Relaxed structures: P63/mmc InGaO3(11-20) on P63mc InN(11-20)

1 cell of InGaO3(11-20) on 2 of InN(11-20), with [1-100] along [0001]; the film is strained by +2.0% and −0.5% in the plane and −0.4% along its normal. The learned potential PET-MAD placed the film on the substrate, for up to three pairs of terminations. DFT then relaxed up to 6 Å on each side of the interface, with the rest of the substrate held and the rest of the film rigid, and the same atoms of each slab alone.

The strained slab of P63/mmc InGaO3(11-20) alone (22 Ga, 22 In and 66 O atoms), relaxed in r2SCAN+rVV10:
110
Lattice="5.723 0 0 0 12.2644 0 0 0 30.24" pbc="T T F"
O 5.137 3.395 6.816
O 1.653 5.715 6.845
O 1.38 9.527 6.816
O 4.864 11.847 6.845
O 3.011 1.849 6.886
O 3.506 7.981 6.887
In 3.233 4.263 6.999
In 3.284 10.395 7
Ga 4.809 1.492 7.066
Ga 1.708 7.625 7.066
In 0.393 4.673 8.41
O 4.22 5.642 8.427
In 0.4 10.805 8.41
O 2.296 11.774 8.427
O 0.295 1.435 8.524
Ga 2.178 1.512 8.504
O 0.499 7.567 8.524
Ga 4.339 7.644 8.504
O 2.161 3.526 8.67
O 4.355 9.658 8.67
O 3.203 1.481 10.136
O 5.13 3.528 10.134
O 3.313 7.614 10.136
O 1.386 9.66 10.134
Ga 5.118 1.552 10.194
In 3.248 4.649 10.185
O 1.342 5.697 10.182
Ga 1.398 7.684 10.194
In 3.268 10.781 10.185
O 5.174 11.829 10.183
O 0.395 1.54 11.81
Ga 2.303 1.54 11.81
O 2.304 3.536 11.81
In 0.395 4.606 11.81
O 4.211 5.676 11.81
O 0.398 7.672 11.81
Ga 4.213 7.672 11.81
O 4.212 9.668 11.81
In 0.397 10.739 11.81
O 2.305 11.808 11.81
O 3.256 1.54 13.465
Ga 5.165 1.54 13.465
O 5.166 3.536 13.466
In 3.257 4.606 13.465
O 1.35 5.676 13.465
Ga 1.351 7.672 13.465
O 3.26 7.672 13.465
O 1.35 9.668 13.466
In 3.259 10.739 13.465
O 5.166 11.808 13.465
O 0.395 1.54 15.12
Ga 2.303 1.54 15.12
O 2.304 3.536 15.121
In 0.395 4.606 15.12
O 4.211 5.676 15.12
O 0.398 7.672 15.12
Ga 4.213 7.672 15.12
O 4.212 9.668 15.121
In 0.397 10.739 15.12
O 2.305 11.808 15.12
O 3.256 1.54 16.775
Ga 5.165 1.54 16.775
O 5.166 3.536 16.776
In 3.257 4.606 16.775
O 1.35 5.676 16.775
Ga 1.351 7.672 16.775
O 3.26 7.672 16.775
O 1.35 9.668 16.776
In 3.259 10.739 16.775
O 5.166 11.808 16.775
O 0.395 1.54 18.43
Ga 2.303 1.54 18.43
O 2.304 3.536 18.43
In 0.395 4.606 18.43
O 4.211 5.676 18.43
O 0.398 7.672 18.43
Ga 4.213 7.672 18.43
O 4.212 9.668 18.43
In 0.397 10.739 18.43
O 2.305 11.808 18.43
Ga 5.116 1.553 20.045
Ga 1.4 7.685 20.045
O 3.202 1.479 20.104
O 5.126 3.534 20.104
In 3.247 4.653 20.057
O 1.342 5.693 20.06
O 3.313 7.611 20.104
O 1.391 9.668 20.104
In 3.269 10.786 20.057
O 5.174 11.825 20.06
O 2.161 3.524 21.565
O 4.356 9.658 21.564
O 0.291 1.446 21.714
Ga 2.176 1.508 21.737
O 0.505 7.579 21.716
Ga 4.343 7.641 21.735
In 0.394 4.659 21.836
O 4.228 5.638 21.814
In 0.399 10.793 21.837
O 2.289 11.77 21.815
Ga 4.808 1.488 23.176
In 3.235 4.25 23.248
Ga 1.711 7.62 23.177
In 3.281 10.381 23.249
O 3.007 1.859 23.358
O 5.143 3.395 23.443
O 1.66 5.707 23.391
O 3.511 7.991 23.355
O 1.375 9.525 23.443
O 4.857 11.84 23.39
